Relaxed structures: R-3 La4Ti3O12(0001) on P3221 SiO2(10-10)

2 cells of La4Ti3O12(0001) on 2 of SiO2(10-10), with [1-210] along [0001]; the film is strained by +1.4% and −3.0% in the plane and +0.9% along its normal. The learned potential PET-MAD placed the film on the substrate, for up to three pairs of terminations. DFT then relaxed up to 6 Å on each side of the interface, with the rest of the substrate held and the rest of the film rigid, and the same atoms of each slab alone.

The strained slab of R-3 La4Ti3O12(0001) alone (24 La, 72 O and 18 Ti atoms), relaxed in r2SCAN+rVV10:
114
Lattice="0 5.3827 0 -9.748 0 0 0 0 38.4" pbc="T T F"
La -4.546 2.025 7.149
La -9.42 4.716 7.149
O -6.589 0.942 7.16
O -2.501 0.965 7.25
O -9.376 1.664 7.176
O -1.715 3.633 7.16
O -7.375 3.656 7.25
O -4.502 4.355 7.176
Ti -7.777 2.038 7.992
Ti -2.903 4.729 7.992
La -1.276 2.064 9.159
La -6.15 4.755 9.159
O -8.295 0.509 9.307
O -6.092 2.343 9.321
O -3.421 3.2 9.307
O -1.218 5.034 9.321
O -4.009 0.522 9.383
O -8.883 3.214 9.383
Ti -4.507 2.051 10.466
Ti -9.381 4.742 10.466
O -0.178 0.909 11.483
O -2.901 1.786 11.533
O -5.052 3.6 11.483
O -7.775 4.478 11.533
O -5.599 0.904 11.559
La -7.752 2.043 11.632
O -0.725 3.596 11.559
La -2.878 4.734 11.632
Ti -1.236 2.063 12.823
Ti -6.11 4.755 12.823
O -1.756 0.484 13.641
O -6.63 3.175 13.641
O -7.248 0.562 13.665
O -9.334 2.383 13.656
O -2.374 3.253 13.665
O -4.46 5.075 13.656
La -4.499 2.077 13.962
La -9.373 4.769 13.962
La -7.73 2.041 15.667
La -2.856 4.732 15.667
O -5.594 0.941 15.988
O -0.106 0.863 15.963
O -2.89 1.733 15.973
O -4.98 3.555 15.963
O -0.72 3.633 15.988
O -7.764 4.424 15.973
Ti -1.242 2.054 16.806
Ti -6.116 4.745 16.806
La -4.484 2.077 17.992
La -9.358 4.769 17.992
O -7.193 0.541 18.132
O -1.769 0.551 18.102
O -9.345 2.338 18.104
O -6.643 3.242 18.102
O -2.319 3.232 18.132
O -4.471 5.029 18.104
Ti -7.736 2.059 19.2
Ti -2.862 4.75 19.2
O -8.824 0.878 20.301
O -3.405 0.886 20.269
O -6.12 1.776 20.289
O -8.279 3.578 20.269
O -3.95 3.57 20.301
O -1.246 4.468 20.289
La -1.242 2.041 20.408
La -6.116 4.733 20.408
Ti -4.485 2.063 21.593
Ti -9.359 4.755 21.593
O -5.006 0.484 22.41
O -0.75 0.562 22.435
O -2.835 2.383 22.426
O -0.132 3.175 22.41
O -5.624 3.253 22.435
O -7.709 5.075 22.426
La -7.748 2.077 22.732
La -2.874 4.769 22.732
La -1.231 2.041 24.437
La -6.105 4.732 24.437
O -3.355 0.863 24.732
O -6.14 1.733 24.743
O -8.229 3.555 24.732
O -1.266 4.424 24.743
O -8.843 0.941 24.758
O -3.969 3.633 24.758
Ti -4.491 2.054 25.576
Ti -9.365 4.745 25.576
O -4.998 0.526 26.843
La -7.734 2.077 26.762
O -2.825 2.34 26.85
O -0.124 3.218 26.843
La -2.86 4.769 26.762
O -7.699 5.032 26.85
O -0.685 0.527 26.905
O -5.559 3.218 26.905
Ti -1.232 2.068 27.925
Ti -6.106 4.759 27.925
O -6.604 0.909 29.011
O -1.73 3.601 29.011
O -2.324 0.927 29.088
O -9.408 1.768 29.09
O -7.198 3.618 29.088
O -4.534 4.459 29.09
La -4.47 2.054 29.263
La -9.344 4.746 29.263
Ti -7.707 2.079 30.4
Ti -2.833 4.771 30.4
O -8.115 0.465 31.14
O -3.241 3.156 31.14
O -4.021 0.497 31.223
La -1.178 2.091 31.237
O -6.106 2.451 31.208
O -8.895 3.188 31.223
La -6.052 4.783 31.237
O -1.232 5.143 31.208

The interface (24 La, 132 O, 30 Si and 18 Ti atoms), relaxed in r2SCAN+rVV10:
204
Lattice="0 5.3827 0 -9.748 0 0 0 0 60.48" pbc="T T F"
O -5.275 4.505 6.849
O -0.401 4.505 6.849
Si -4.905 3.753 8.1
Si -0.031 3.753 8.1
O -5.613 2.419 8.642
O -0.739 2.419 8.642
O -8.673 4.196 9.196
O -3.799 4.196 9.196
O -7.62 1.178 9.786
O -2.746 1.178 9.786
Si -6.153 1.794 10.031
Si -1.279 1.794 10.031
Si -8.588 5.38 10.307
Si -3.714 5.38 10.307
O -5.193 0.599 10.538
O -0.319 0.599 10.538
O -6.186 2.972 11.134
O -1.312 2.972 11.134
O -8.052 4.76 11.691
O -3.178 4.76 11.691
Si -7.129 3.579 12.294
Si -2.255 3.579 12.294
O -8.072 2.396 12.858
O -3.198 2.396 12.858
O -6.204 4.193 13.459
O -1.33 4.193 13.459
O -5.219 1.19 14.027
O -0.345 1.19 14.027
Si -8.616 1.794 14.253
Si -3.742 1.794 14.253
Si -6.179 0 14.553
Si -1.305 0 14.553
O -7.656 0.604 14.779
O -2.782 0.604 14.779
O -8.641 2.984 15.347
O -3.767 2.984 15.347
O -5.636 4.779 15.945
O -0.762 4.779 15.945
Si -9.575 3.588 16.514
Si -4.701 3.588 16.514
O -5.636 2.398 17.082
O -0.762 2.398 17.082
O -8.641 4.193 17.68
O -3.767 4.193 17.68
O -7.656 1.19 18.248
O -2.782 1.19 18.248
Si -6.179 1.794 18.474
Si -1.305 1.794 18.474
Si -8.616 0 18.774
Si -3.742 0 18.774
O -5.219 0.604 19
O -0.345 0.604 19
O -6.204 2.984 19.568
O -1.33 2.984 19.568
O -8.073 4.779 20.166
O -3.199 4.779 20.166
Si -7.138 3.588 20.735
Si -2.264 3.588 20.735
O -8.073 2.398 21.303
O -3.199 2.398 21.303
O -6.204 4.193 21.901
O -1.33 4.193 21.901
O -5.219 1.19 22.469
O -0.345 1.19 22.469
Si -8.616 1.794 22.695
Si -3.742 1.794 22.695
Si -6.18 0.006 22.988
Si -1.307 0.001 22.993
O -7.662 0.595 23.206
O -2.788 0.595 23.197
O -8.646 2.976 23.804
O -3.787 2.959 23.839
O -0.802 4.727 24.381
O -5.631 4.797 24.384
Si -9.732 3.437 24.911
Si -4.844 3.5 24.943
O -0.951 2.155 25.154
O -5.927 2.295 25.153
O -3.084 0.95 26.279
O -8.987 3.874 26.286
O -4.145 3.953 26.344
O -7.965 0.881 26.37
Si -1.641 1.644 26.534
Si -6.577 1.724 26.506
O -0.716 0.455 27.207
O -5.556 0.591 27.188
Si -8.938 5.242 27.158
Si -4.044 5.365 27.16
O -1.751 2.921 27.467
O -6.687 2.788 27.663
O -3.553 0.018 28.737
O -8.684 4.975 28.769
La -1.497 4.069 29.23
La -6.246 1.491 29.437
O -3.971 2.713 29.733
O -1.387 1.502 29.856
O -8.414 2.4 29.881
O -6.246 4.292 29.909
Ti -3.072 1.352 30.42
Ti -7.94 4.057 30.367
O -0.103 3.994 31.483
O -2.538 5.11 31.515
O -4.952 1.054 31.603
O -7.636 0.231 31.722
La -9.673 1.44 31.678
La -4.761 3.951 31.742
O -2.576 2.48 31.988
O -7.079 2.945 32.005
Ti -6.471 1.327 32.832
Ti -1.586 4.02 32.776
O -0.564 5.326 33.803
O -5.286 2.467 33.94
O -0.82 2.613 33.869
O -5.86 5.145 33.856
O -7.978 1.557 34.046
La -8.088 4.033 34.044
O -3.117 4.277 33.983
La -3.169 1.334 34.088
Ti -9.716 1.318 35.234
Ti -4.842 4.009 35.234
O -8.578 0.128 36.076
O -4.322 0.206 36.051
O -1.619 0.998 36.067
O -3.704 2.82 36.076
O -9.196 2.898 36.051
O -6.493 3.69 36.067
La -6.454 1.304 36.373
La -1.58 3.996 36.373
La -3.223 1.341 38.078
La -8.097 4.032 38.078
O -8.062 1.649 38.384
O -5.359 2.44 38.399
O -1.098 2.518 38.373
O -3.188 4.34 38.384
O -0.484 5.131 38.399
O -5.972 5.209 38.373
Ti -9.71 1.327 39.217
Ti -4.837 4.019 39.217
La -6.468 1.304 40.403
La -1.594 3.995 40.403
O -8.633 0.149 40.543
O -4.31 0.139 40.513
O -1.608 1.044 40.514
O -9.184 2.83 40.513
O -3.759 2.841 40.543
O -6.482 3.735 40.514
Ti -3.216 1.322 41.61
Ti -8.09 4.014 41.61
O -4.832 1.605 42.7
O -7.547 2.495 42.68
O -2.129 2.503 42.711
O -9.706 4.297 42.7
O -7.003 5.195 42.711
O -2.674 5.186 42.68
La -9.71 1.34 42.818
La -4.836 4.032 42.818
Ti -6.467 1.318 44.004
Ti -1.593 4.009 44.004
O -5.329 0.128 44.845
O -1.073 0.206 44.821
O -8.117 0.998 44.836
O -0.455 2.82 44.845
O -5.947 2.898 44.821
O -3.243 3.69 44.836
La -3.204 1.304 45.142
La -8.079 3.996 45.142
La -9.722 1.341 46.847
La -4.847 4.032 46.847
O -7.597 2.518 47.143
O -2.723 5.209 47.143
O -4.813 1.649 47.153
O -2.109 2.44 47.168
O -9.687 4.34 47.153
O -6.983 5.131 47.168
Ti -6.461 1.327 47.987
Ti -1.587 4.019 47.987
La -3.219 1.304 49.172
La -8.093 3.995 49.172
O -5.393 0.163 49.316
O -1.08 0.164 49.253
O -8.127 1.041 49.26
O -5.954 2.855 49.253
O -0.519 2.854 49.316
O -3.253 3.733 49.26
Ti -9.72 1.314 50.336
Ti -4.846 4.005 50.336
O -4.349 2.472 51.421
O -9.223 5.163 51.421
O -1.545 1.613 51.501
O -8.629 2.454 51.498
O -6.419 4.305 51.501
O -3.755 5.146 51.498
La -6.483 1.327 51.673
La -1.609 4.019 51.673
Ti -3.245 1.302 52.811
Ti -8.119 3.993 52.811
O -7.712 0.225 53.551
O -2.058 0.193 53.633
O -4.846 0.93 53.619
La -0.026 1.29 53.647
O -6.932 2.884 53.633
O -2.838 2.917 53.551
O -9.72 3.622 53.619
La -4.901 3.982 53.647
